Relaxed structures from a DFT study of an O vacancy in amorphous In-Ga-Zn oxide (In:Ga:Zn = 5:1:3)

They can include metastable forms and reference structures, such as a clean host or a free molecule. Learned potentials proposed many of the starting structures, and made any amorphous part.

A periodic cell (Ga8In40O95Zn24, charge +2), relaxed in HSE06:
167
Lattice="12.9606 0 0 0 12.9606 0 0 0 12.9606" pbc="T T T"
O 1.83 9.005 0.026
O 10.536 2.22 0.081
In 11.426 0.321 0.336
In 6.506 4.062 0.442
In 2.28 6.965 0.429
Zn 8.004 11.748 0.399
O 2.023 4.82 0.466
O 4.433 10.51 0.538
Zn 11.334 3.883 0.79
O 6.648 7.719 0.817
O 8.924 9.932 0.827
Ga 3.584 3.535 0.946
O 4.7 5.074 0.917
O 0.486 0.766 0.978
O 10.605 5.717 1.114
O 6.461 12.756 1.229
O 5.279 2.474 1.323
O 9.837 12.354 1.316
Zn 0.517 11.822 1.517
O 11.712 9.075 1.59
Zn 2.986 9.626 1.645
O 0.652 6.811 1.776
Ga 10.402 10.524 1.886
Zn 11.689 7.106 2.026
O 3.502 7.603 2.066
O 12.603 3.406 2.247
O 7.275 4.925 2.24
Zn 5.39 11.319 2.191
In 1.084 4.849 2.348
In 5.395 6.446 2.307
Zn 9.178 5.514 2.45
In 7.828 8.788 2.359
Zn 1.06 1.809 2.513
O 2.63 3.183 2.543
O 1.521 10.669 2.637
Zn 9.474 0.718 2.678
In 6.015 1.217 2.809
O 11.924 11.362 2.799
O 11.251 1.261 3.27
O 7.994 1.79 3.274
O 3.975 10.282 3.307
O 6.761 10.421 3.324
O 8.828 7.17 3.407
O 9.482 9.888 3.393
In 12.813 9.485 3.534
Zn 7.313 3.667 3.71
O 6.21 7.752 3.686
O 4.777 12.808 3.703
Ga 11.57 2.971 3.78
O 10.168 4.168 3.847
In 2.639 7.198 3.919
O 1.319 0.549 3.969
O 11.705 7.598 3.97
In 2.746 11.89 3.959
O 4.317 5.658 4.096
O 1.457 5.519 4.223
In 3.898 3.632 4.283
O 5.709 2.672 4.375
In 11.572 12.448 4.508
O 9.512 12.579 4.459
In 5.248 9.376 4.654
O 1.156 8.377 4.785
In 10.02 8.397 4.837
In 8.223 11 4.771
Zn 8.445 1.096 5.146
O 12.747 2.921 5.189
In 7.482 6.864 5.168
O 7.517 4.747 5.336
O 11.552 10.093 5.278
O 2.422 2.952 5.503
O 3.78 8.095 5.485
O 8.046 8.995 5.5
Ga 0.899 1.452 5.574
Zn 12.675 7.112 5.62
In 9.606 4.569 5.773
O 3.226 12.179 5.902
In 5.218 12.611 5.853
O 7.294 12.628 5.865
In 1.111 4.513 6.009
O 12.457 0.218 6.171
O 9.45 6.704 6.214
In 4.424 6.168 6.311
O 8.585 2.515 6.356
O 12.237 5.434 6.438
O 5.56 10.485 6.422
O 4.648 4.121 6.621
In 6.491 3.153 6.703
O 1.202 10.569 6.677
O 2.362 6.243 6.846
O 6.209 7.033 6.814
In 2.079 8.602 6.774
Ga 12.432 10.043 6.9
O 5.188 1.382 7.089
O 1.781 1.306 7.22
Zn 3.496 2.494 7.17
Zn 7.261 9.57 7.189
O 12.895 8.271 7.352
O 8.813 10.722 7.395
In 1.992 12.193 7.617
O 9.949 4.368 7.781
Zn 8.054 12.448 7.772
Zn 11.671 0.01 7.971
O 1.135 4.082 8.222
O 11.57 10.971 8.212
In 11.997 4.529 8.322
In 9.245 2.446 8.428
In 9.566 6.496 8.367
O 9.716 0.397 8.536
O 3.117 9.034 8.475
In 4.762 10.304 8.578
O 7.146 2.887 8.723
O 10.381 8.38 8.701
Ga 9.967 10.154 8.687
O 3.661 12.042 8.836
O 11.879 2.516 8.901
In 2.345 5.724 8.883
In 6.26 7.145 8.946
O 6.465 9.17 8.858
O 6.524 12.267 8.941
In 4.967 0.705 9.137
In 1.117 2.039 9.087
O 4.395 6.262 9.137
O 0.493 12.898 9.053
O 3.424 2.171 9.252
O 7.848 5.877 9.293
In 12.332 7.992 9.53
O 11.25 6.006 9.612
O 1.261 7.18 9.823
In 7.412 4.062 10.439
O 9.691 10.648 10.417
Zn 9.816 12.571 10.43
O 9.417 2.938 10.483
In 2.413 8.78 10.501
O 0.493 9.806 10.525
Zn 3.824 3.206 10.829
O 2.717 4.866 10.758
O 4.177 9.956 10.765
In 0.174 11.854 10.816
Zn 6.931 11.898 10.78
In 11.487 2.569 10.987
Ga 4.439 5.961 11.008
O 0.715 2.458 11.122
O 11.502 0.363 11.168
O 5.402 4.387 11.203
O 6.099 7.244 11.156
O 5.203 0.117 11.26
O 11.991 7.766 11.637
O 8.397 12.899 11.729
Zn 1.091 4.324 11.755
In 10.72 6.203 11.848
O 9.123 7.597 11.811
Zn 8.886 9.536 11.78
In 3.792 11.678 11.828
O 1.947 12.441 11.799
O 3.623 7.4 11.858
O 7.019 10.346 11.924
O 12.007 4.471 11.951
Zn 8.82 1.811 12.072
O 7.072 2.512 12.148
In 5.424 8.998 12.233
O 7.969 5.105 12.276
Ga 7.536 6.869 12.27
Zn 1.695 1.295 12.401
O 3.281 2.374 12.521
In 12.77 9.284 12.694
Zn 5.814 1.149 12.782
O 12.401 11.345 12.846

A periodic cell (Ga8In40O95Zn24, charge +2), relaxed in r2SCAN:
167
Lattice="12.9606 0 0 0 12.9606 0 0 0 12.9606" pbc="T T T"
O 10.594 2.267 0.147
O 7.117 2.194 0.329
Zn 8.053 11.656 0.338
In 11.43 0.318 0.413
In 2.277 7.015 0.441
In 6.357 4.069 0.504
O 1.895 4.915 0.511
O 4.446 10.504 0.55
O 4.591 5.261 0.73
Zn 11.298 3.959 0.821
O 8.978 9.915 0.837
O 6.667 7.712 0.885
O 0.465 0.85 0.953
Ga 3.414 3.71 1.022
Zn 0.936 11.879 1.027
O 10.566 5.779 1.14
O 6.469 12.584 1.167
O 9.803 12.371 1.345
O 11.701 9.122 1.589
Zn 3.013 9.664 1.664
O 0.63 6.964 1.805
Ga 10.418 10.576 1.938
Zn 11.623 7.178 2.043
O 4.968 3.003 2.053
O 3.514 7.674 2.072
Zn 5.384 11.325 2.232
O 12.505 3.502 2.284
O 7.191 4.996 2.301
In 5.382 6.444 2.34
In 6.109 1.288 2.441
In 0.947 4.982 2.438
In 7.822 8.815 2.427
Zn 0.91 1.879 2.522
Zn 9.133 5.536 2.505
O 1.565 10.822 2.464
O 2.362 3.319 2.578
Zn 9.464 0.76 2.697
O 11.917 11.407 2.823
O 11.255 1.314 3.28
O 7.976 1.842 3.258
O 3.963 10.348 3.348
O 9.467 9.937 3.426
O 6.746 10.455 3.396
O 4.779 0.023 3.542
O 8.841 7.206 3.453
In 12.84 9.601 3.491
O 6.178 7.771 3.736
Ga 11.522 3.031 3.826
Zn 7.208 3.697 3.765
O 10.124 4.231 3.881
In 2.612 7.266 3.905
In 2.744 12.024 3.862
O 1.276 0.63 3.973
In 3.995 3.456 4.043
O 11.715 7.689 3.954
O 4.229 5.594 4.069
O 1.214 5.759 4.329
In 11.584 12.493 4.533
O 9.507 12.666 4.493
O 5.811 2.621 4.696
In 5.226 9.415 4.703
O 1.177 8.54 4.76
In 8.237 11.068 4.824
In 10.053 8.463 4.894
Zn 8.396 1.2 5.131
O 12.77 2.996 5.194
In 7.481 6.927 5.224
O 11.534 10.172 5.344
O 7.49 4.819 5.383
O 2.543 3.065 5.481
Zn 12.743 7.066 5.485
O 3.765 8.089 5.488
O 8.049 9.036 5.532
Ga 0.899 1.524 5.575
In 5.208 12.832 5.708
In 9.582 4.601 5.832
O 3.234 12.289 5.836
O 7.267 12.725 5.874
In 1.173 4.558 6.053
O 12.473 0.27 6.222
O 9.469 6.766 6.24
In 4.435 6.144 6.262
O 8.664 2.571 6.387
O 12.249 5.474 6.469
O 5.544 10.554 6.451
In 6.489 3.191 6.742
In 2.068 8.6 6.797
O 1.22 10.6 6.761
O 2.381 6.264 6.914
O 6.152 7.194 6.859
O 4.699 4.236 6.981
Ga 12.437 10.089 6.951
O 1.788 1.421 7.209
O 5.167 1.404 7.185
Zn 3.532 2.616 7.204
Zn 7.223 9.61 7.177
O 12.898 8.301 7.367
O 8.774 10.817 7.351
In 1.975 12.303 7.564
Zn 7.984 12.55 7.752
O 9.918 4.461 7.869
Zn 11.648 0.098 8.013
O 1.129 4.121 8.298
O 11.575 11.047 8.294
In 11.997 4.589 8.353
In 9.596 6.612 8.372
In 9.303 2.493 8.486
O 3.197 8.944 8.482
In 4.697 10.38 8.497
O 9.662 0.416 8.579
Ga 9.936 10.261 8.647
O 7.196 2.914 8.761
O 10.38 8.502 8.75
O 11.765 2.553 8.938
O 3.549 12.066 8.897
O 6.479 12.164 8.946
In 2.43 5.721 8.965
In 6.194 7.241 8.997
O 6.52 9.307 8.95
O 0.495 0.028 9.08
In 1.152 2.102 9.123
In 4.94 0.681 9.163
O 3.374 2.195 9.298
O 7.846 6.019 9.27
O 4.441 6.235 9.324
In 12.384 8.057 9.522
O 11.269 6.094 9.632
O 1.285 7.16 9.92
Zn 7.185 10.891 10.188
In 7.466 4.247 10.347
O 9.275 10.734 10.327
In 2.457 8.796 10.526
O 0.533 9.849 10.488
Zn 9.623 12.708 10.494
O 9.306 2.97 10.635
O 4.233 9.989 10.756
In 0.138 11.891 10.794
Zn 3.864 3.091 10.924
O 2.79 4.818 10.866
In 11.457 2.563 11.049
O 11.396 0.357 11.19
O 0.7 2.465 11.161
Ga 4.491 5.875 11.186
O 6.124 7.16 11.236
O 4.941 0.378 11.254
O 5.503 4.217 11.288
O 11.889 7.904 11.609
O 8.302 0.121 11.85
Zn 1.09 4.344 11.768
In 10.765 6.228 11.84
O 9.11 7.528 11.826
In 3.831 11.709 11.835
O 3.662 7.43 11.897
Zn 8.963 9.437 11.856
O 7.051 10.2 11.947
O 12.016 4.503 11.962
O 1.896 12.367 12.091
O 7.924 5.018 12.334
In 5.377 8.933 12.302
Zn 6.42 0.628 12.354
Zn 1.731 1.36 12.445
Zn 8.794 2.011 12.35
Ga 7.544 6.816 12.381
O 3.276 2.449 12.673
In 12.783 9.307 12.724
O 12.369 11.367 12.793
O 1.858 9.065 12.945

A periodic cell (Ga8In40O95Zn24, charge +2), relaxed in HSE06:
167
Lattice="12.9606 0 0 0 12.9606 0 0 0 12.9606" pbc="T T T"
O 1.848 9.047 0.009
O 10.606 2.264 0.126
O 7.108 2.215 0.283
Zn 8.068 11.674 0.344
In 11.434 0.318 0.369
In 6.362 4.076 0.507
O 1.917 4.919 0.505
In 2.284 7.015 0.457
O 4.447 10.487 0.548
Zn 11.308 3.959 0.817
O 4.61 5.245 0.772
O 8.974 9.936 0.844
O 6.671 7.712 0.888
O 0.455 0.854 0.95
Ga 3.427 3.708 1.025
Zn 0.927 11.889 1.039
O 10.564 5.778 1.139
O 6.465 12.592 1.166
O 9.843 12.383 1.35
O 11.715 9.141 1.584
Zn 3.006 9.663 1.677
O 0.617 6.924 1.78
Ga 10.424 10.579 1.945
Zn 11.632 7.189 2.033
O 4.973 2.981 2.068
O 3.501 7.657 2.097
Zn 5.385 11.318 2.228
O 12.505 3.508 2.298
O 7.191 4.993 2.299
In 6.095 1.273 2.439
In 0.959 4.972 2.425
In 5.386 6.442 2.353
In 7.823 8.812 2.419
Zn 0.908 1.879 2.526
Zn 9.134 5.544 2.512
O 1.568 10.844 2.48
O 2.372 3.326 2.573
Zn 9.472 0.773 2.704
O 11.91 11.393 2.869
O 7.948 1.829 3.25
O 11.237 1.333 3.337
O 9.462 9.933 3.42
O 3.962 10.355 3.352
O 6.744 10.431 3.38
O 8.826 7.217 3.454
In 12.83 9.602 3.514
O 4.79 0.018 3.556
O 6.17 7.768 3.744
Ga 11.532 3.049 3.849
Zn 7.174 3.698 3.765
O 10.132 4.239 3.91
In 2.622 7.248 3.928
O 11.703 7.698 3.95
In 2.752 12.031 3.866
O 1.31 0.65 3.979
In 3.992 3.459 4.043
O 4.243 5.588 4.088
O 1.235 5.743 4.312
In 11.543 12.494 4.545
O 9.478 12.656 4.489
O 5.794 2.639 4.721
In 5.209 9.408 4.693
O 1.172 8.524 4.753
In 8.216 11.059 4.794
In 10.045 8.463 4.886
Zn 8.352 1.192 5.125
O 12.794 3.003 5.198
In 7.478 6.942 5.226
O 7.469 4.839 5.374
O 11.519 10.142 5.361
O 2.573 3.085 5.5
Zn 12.752 7.049 5.453
O 3.759 8.088 5.493
O 8.057 9.045 5.53
Ga 0.88 1.512 5.578
In 5.201 12.829 5.721
In 9.524 4.593 5.832
O 3.237 12.287 5.83
O 7.251 12.694 5.868
In 1.2 4.559 6.051
O 12.449 0.268 6.21
O 9.463 6.762 6.241
In 4.442 6.136 6.266
O 8.621 2.569 6.387
O 5.523 10.533 6.439
O 12.309 5.485 6.482
O 1.212 10.607 6.745
In 6.471 3.194 6.755
In 2.057 8.605 6.791
O 2.397 6.264 6.909
O 6.153 7.18 6.856
O 4.71 4.251 7.025
Ga 12.435 10.084 6.956
O 1.773 1.412 7.202
O 5.172 1.391 7.201
Zn 3.541 2.618 7.218
Zn 7.208 9.632 7.169
O 12.915 8.316 7.392
O 8.765 10.802 7.387
In 1.973 12.3 7.549
O 9.944 4.449 7.84
Zn 7.982 12.539 7.756
Zn 11.648 0.087 8.018
O 1.146 4.121 8.298
In 12.015 4.589 8.336
O 11.566 11.042 8.288
In 9.618 6.603 8.364
In 9.286 2.51 8.483
O 3.163 8.959 8.476
In 4.678 10.355 8.482
O 9.656 0.443 8.575
Ga 9.94 10.245 8.66
O 7.21 2.967 8.758
O 10.391 8.489 8.761
O 11.794 2.573 8.946
O 6.487 9.296 8.936
O 3.547 12.04 8.858
In 2.428 5.733 8.953
In 6.207 7.233 8.986
O 6.476 12.164 8.951
O 0.507 0.022 9.082
In 1.149 2.102 9.116
In 4.912 0.643 9.164
O 3.37 2.168 9.304
O 7.867 6.038 9.269
O 4.431 6.281 9.314
In 12.392 8.048 9.523
O 11.28 6.084 9.618
O 1.291 7.165 9.913
Zn 7.183 10.865 10.172
In 7.464 4.272 10.348
O 9.274 10.729 10.33
In 2.454 8.791 10.519
O 0.546 9.854 10.505
Zn 9.628 12.704 10.487
O 9.315 2.983 10.619
O 2.794 4.832 10.84
O 4.208 9.983 10.762
In 0.171 11.892 10.797
Zn 3.862 3.11 10.912
In 11.463 2.574 11.038
O 4.941 0.337 11.249
O 11.411 0.358 11.173
O 0.703 2.467 11.153
Ga 4.486 5.892 11.159
O 6.128 7.174 11.229
O 5.497 4.25 11.272
O 11.905 7.906 11.605
Zn 1.104 4.341 11.767
In 10.785 6.239 11.841
O 8.316 0.124 11.856
O 3.663 7.425 11.911
O 9.122 7.518 11.853
Zn 8.95 9.431 11.868
O 7.042 10.183 11.938
In 3.834 11.691 11.854
O 12.011 4.508 11.958
O 1.913 12.37 12.091
Zn 6.425 0.628 12.342
Zn 8.797 2.024 12.331
O 7.901 5.024 12.325
In 5.374 8.93 12.289
Zn 1.736 1.363 12.441
Ga 7.541 6.821 12.379
O 3.279 2.462 12.668
In 12.79 9.311 12.718
O 12.386 11.369 12.784

A periodic cell (Ga8In40O95Zn24, charge +2), relaxed in r2SCAN:
167
Lattice="12.9606 0 0 0 12.9606 0 0 0 12.9606" pbc="T T T"
In 11.091 0.104 0.058
O 10.63 2.209 0.065
Zn 8.01 11.718 0.326
In 6.561 4.035 0.421
In 2.327 6.897 0.441
O 2.03 4.782 0.484
O 4.475 10.503 0.524
O 0.217 0.665 0.808
Zn 11.415 3.846 0.8
O 4.752 5.092 0.847
O 6.7 7.683 0.822
O 9 9.871 0.825
Ga 3.641 3.53 0.98
O 10.67 5.687 1.128
O 6.508 12.732 1.185
O 5.358 2.463 1.307
Zn 0.452 11.762 1.353
O 9.826 12.254 1.506
O 11.771 9.023 1.612
Zn 3.015 9.621 1.598
O 0.76 6.777 1.878
Ga 10.451 10.476 1.931
O 3.565 7.616 2.047
Zn 11.782 7.039 2.055
O 7.318 4.91 2.243
Zn 5.422 11.32 2.163
O 12.595 3.399 2.322
In 5.431 6.415 2.306
In 1.198 4.745 2.441
Zn 9.216 5.523 2.426
In 7.862 8.77 2.378
Zn 0.283 1.433 2.531
O 1.548 10.694 2.487
O 2.84 3.37 2.633
Zn 9.622 0.705 2.748
In 6.124 1.207 2.79
O 11.983 11.329 2.844
O 8.117 1.794 3.254
O 3.983 10.293 3.272
O 6.786 10.436 3.319
O 11.382 1.28 3.409
O 8.867 7.143 3.427
O 9.521 9.858 3.428
In 12.879 9.47 3.514
O 4.803 12.83 3.645
Zn 7.436 3.66 3.721
O 6.238 7.755 3.67
In 2.749 11.941 3.839
O 1.261 0.537 3.945
Ga 11.582 3.053 3.903
O 10.154 4.191 3.871
In 2.654 7.188 3.888
O 11.742 7.585 3.973
O 4.348 5.693 4.132
In 4.032 3.627 4.344
O 1.341 5.601 4.317
O 5.851 2.632 4.429
O 9.596 12.584 4.542
In 5.252 9.383 4.625
In 11.644 12.326 4.636
O 1.198 8.405 4.784
In 8.27 11.002 4.778
In 10.066 8.376 4.877
Zn 8.509 1.111 5.147
In 7.493 6.866 5.171
O 12.763 2.933 5.296
O 11.588 10.096 5.339
O 7.54 4.759 5.362
O 2.473 2.955 5.504
Zn 12.762 7.025 5.54
O 3.801 8.097 5.485
O 8.04 8.973 5.472
Ga 0.968 1.472 5.565
In 9.651 4.613 5.818
O 3.209 12.183 5.816
In 5.206 12.628 5.81
O 7.29 12.662 5.799
In 1.163 4.502 6.072
O 12.568 0.19 6.244
O 8.668 2.531 6.342
In 4.467 6.199 6.349
O 9.467 6.733 6.251
O 5.559 10.481 6.426
O 12.227 5.419 6.455
O 4.698 4.127 6.607
In 6.545 3.121 6.684
O 1.238 10.524 6.748
In 2.097 8.557 6.79
O 2.4 6.235 6.895
O 6.237 7.156 6.857
Ga 12.465 10.013 6.973
O 5.227 1.361 7.102
Zn 7.242 9.532 7.135
O 1.853 1.327 7.214
Zn 3.551 2.497 7.198
O 8.813 10.727 7.264
O 12.915 8.224 7.371
In 2.023 12.212 7.57
Zn 8.058 12.475 7.667
O 9.956 4.383 7.831
Zn 11.752 0.072 8.04
O 1.165 4.072 8.269
In 12.021 4.496 8.342
O 11.581 10.984 8.273
In 9.309 2.432 8.42
In 9.595 6.507 8.405
O 9.714 0.363 8.461
O 3.184 8.917 8.495
In 4.718 10.298 8.513
Ga 9.951 10.159 8.581
O 7.174 2.801 8.717
O 10.397 8.404 8.728
O 3.697 12.065 8.81
O 11.896 2.444 8.857
In 2.404 5.696 8.936
O 6.556 9.272 8.922
O 6.596 12.176 8.905
In 6.3 7.181 8.992
In 1.213 2.019 9.105
O 0.596 12.882 9.05
In 5.085 0.694 9.172
O 3.481 2.183 9.25
O 4.466 6.219 9.161
O 7.857 5.851 9.281
In 12.385 7.963 9.533
O 11.287 5.996 9.626
O 1.305 7.126 9.906
O 9.271 10.659 10.236
Zn 7.206 10.879 10.16
Zn 9.744 12.598 10.303
In 7.456 4.024 10.415
O 9.473 2.943 10.475
O 0.532 9.76 10.493
In 2.464 8.748 10.554
O 4.246 9.945 10.747
O 2.796 4.814 10.804
In 0.226 11.811 10.79
O 11.549 0.292 10.95
Zn 3.866 3.106 10.897
In 11.555 2.517 10.983
Ga 4.498 5.896 11.044
O 0.765 2.416 11.126
O 5.463 4.319 11.222
O 6.159 7.218 11.161
O 5.062 0.293 11.251
O 11.974 7.739 11.629
Zn 1.15 4.272 11.777
In 10.749 6.129 11.847
O 9.167 7.552 11.761
Zn 8.987 9.463 11.848
In 3.853 11.702 11.789
O 3.707 7.367 11.886
O 7.079 10.255 11.947
O 1.929 12.34 11.947
O 12.076 4.436 11.951
O 8.99 12.917 12.032
Zn 8.889 1.893 12.129
O 7.125 2.461 12.111
O 8.058 5.074 12.273
Ga 7.589 6.838 12.281
In 5.421 8.939 12.29
Zn 1.659 1.242 12.484
O 3.232 2.352 12.592
In 12.803 9.212 12.694
O 12.25 11.226 12.747
Zn 5.855 1.112 12.759
O 1.878 8.945 12.93

A periodic cell (Ga8In40O95Zn24, charge +2), relaxed in HSE06:
167
Lattice="12.9606 0 0 0 12.9606 0 0 0 12.9606" pbc="T T T"
In 11.109 0.11 0.046
O 10.649 2.207 0.044
Zn 8.023 11.728 0.324
In 6.559 4.032 0.424
O 2.042 4.799 0.481
In 2.331 6.904 0.459
O 4.473 10.484 0.52
O 0.225 0.658 0.82
Zn 11.419 3.852 0.793
O 6.7 7.685 0.829
O 8.993 9.889 0.836
O 4.77 5.088 0.87
Ga 3.648 3.536 0.978
O 10.672 5.694 1.128
O 6.507 12.73 1.184
O 5.359 2.458 1.294
Zn 0.434 11.755 1.377
O 9.865 12.266 1.502
O 11.783 9.04 1.613
Zn 3.008 9.623 1.611
O 0.756 6.75 1.872
Ga 10.453 10.482 1.937
Zn 11.793 7.05 2.058
O 3.554 7.606 2.071
O 7.326 4.897 2.237
Zn 5.427 11.318 2.164
O 12.594 3.408 2.33
In 5.428 6.42 2.313
In 1.205 4.737 2.432
Zn 9.215 5.526 2.428
In 7.859 8.77 2.373
Zn 0.268 1.431 2.54
O 1.548 10.702 2.515
O 2.85 3.383 2.627
Zn 9.62 0.706 2.756
In 6.102 1.21 2.778
O 11.98 11.324 2.872
O 8.09 1.776 3.254
O 3.987 10.311 3.273
O 6.787 10.415 3.317
O 11.375 1.291 3.43
O 8.854 7.153 3.422
O 9.517 9.86 3.426
In 12.875 9.476 3.532
Zn 7.397 3.658 3.72
O 6.232 7.752 3.679
O 4.813 12.832 3.652
In 2.756 11.955 3.841
O 1.288 0.557 3.942
Ga 11.591 3.063 3.916
O 10.16 4.189 3.899
In 2.653 7.173 3.904
O 11.737 7.6 3.983
O 4.359 5.688 4.14
In 4.019 3.634 4.343
O 1.379 5.575 4.304
O 5.822 2.633 4.413
O 9.576 12.577 4.544
In 5.234 9.377 4.613
In 11.612 12.32 4.646
O 1.197 8.396 4.78
In 8.256 10.994 4.762
In 10.054 8.371 4.86
Zn 8.461 1.102 5.139
In 7.49 6.877 5.175
O 12.782 2.941 5.293
O 11.59 10.095 5.343
O 7.515 4.772 5.353
O 2.488 2.963 5.52
O 3.795 8.095 5.479
O 8.057 8.976 5.476
Ga 0.963 1.471 5.561
Zn 12.755 7.041 5.556
In 9.589 4.595 5.815
O 3.212 12.193 5.809
In 5.203 12.623 5.817
O 7.279 12.629 5.802
In 1.184 4.507 6.072
O 12.553 0.189 6.226
O 9.464 6.719 6.245
O 8.618 2.524 6.345
In 4.473 6.194 6.336
O 5.538 10.466 6.412
O 12.287 5.432 6.476
O 4.707 4.132 6.62
In 6.526 3.123 6.703
In 2.097 8.559 6.783
O 1.245 10.525 6.75
O 2.422 6.238 6.893
O 6.233 7.141 6.856
Ga 12.473 10.02 6.969
O 5.235 1.35 7.116
Zn 7.225 9.549 7.126
O 1.838 1.323 7.209
Zn 3.553 2.489 7.205
O 8.802 10.715 7.294
O 12.925 8.24 7.375
In 2.022 12.217 7.556
Zn 8.06 12.468 7.678
O 9.982 4.368 7.801
Zn 11.756 0.062 8.034
O 1.185 4.077 8.268
In 12.039 4.497 8.33
O 11.572 10.979 8.26
In 9.29 2.446 8.421
In 9.615 6.495 8.392
O 9.714 0.389 8.464
O 3.162 8.91 8.492
In 4.696 10.264 8.502
Ga 9.955 10.143 8.587
O 7.193 2.865 8.715
O 10.408 8.392 8.726
O 3.701 12.034 8.765
O 11.926 2.469 8.874
In 2.407 5.709 8.927
O 6.523 9.26 8.91
O 6.601 12.189 8.923
In 6.303 7.17 8.989
O 0.604 12.877 9.047
In 1.206 2.022 9.1
In 5.052 0.649 9.176
O 4.466 6.238 9.168
O 3.477 2.153 9.253
O 7.878 5.877 9.283
In 12.39 7.959 9.525
O 11.298 5.992 9.61
O 1.305 7.131 9.893
Zn 7.209 10.855 10.145
O 9.275 10.65 10.236
Zn 9.764 12.586 10.303
In 7.454 4.045 10.423
O 9.482 2.949 10.464
O 0.545 9.768 10.499
In 2.457 8.741 10.551
O 2.798 4.823 10.784
O 4.22 9.941 10.75
In 0.25 11.815 10.792
O 11.567 0.286 10.949
Zn 3.861 3.114 10.885
In 11.562 2.524 10.979
Ga 4.488 5.9 11.039
O 0.766 2.417 11.121
O 5.458 4.33 11.215
O 6.161 7.228 11.161
O 5.043 0.272 11.255
O 11.97 7.763 11.613
Zn 1.166 4.265 11.778
In 10.776 6.146 11.849
O 9.176 7.537 11.801
In 3.855 11.684 11.809
O 12.072 4.447 11.945
O 3.702 7.364 11.895
Zn 8.979 9.451 11.859
O 7.074 10.234 11.936
O 1.948 12.347 11.928
O 9.007 12.92 12.032
Zn 8.899 1.894 12.104
O 7.133 2.471 12.116
O 8.024 5.075 12.271
Ga 7.582 6.839 12.286
In 5.417 8.937 12.274
Zn 1.662 1.242 12.48
O 3.224 2.374 12.589
Zn 5.87 1.109 12.742
In 12.804 9.22 12.688
O 12.27 11.227 12.745
O 1.863 8.929 12.947
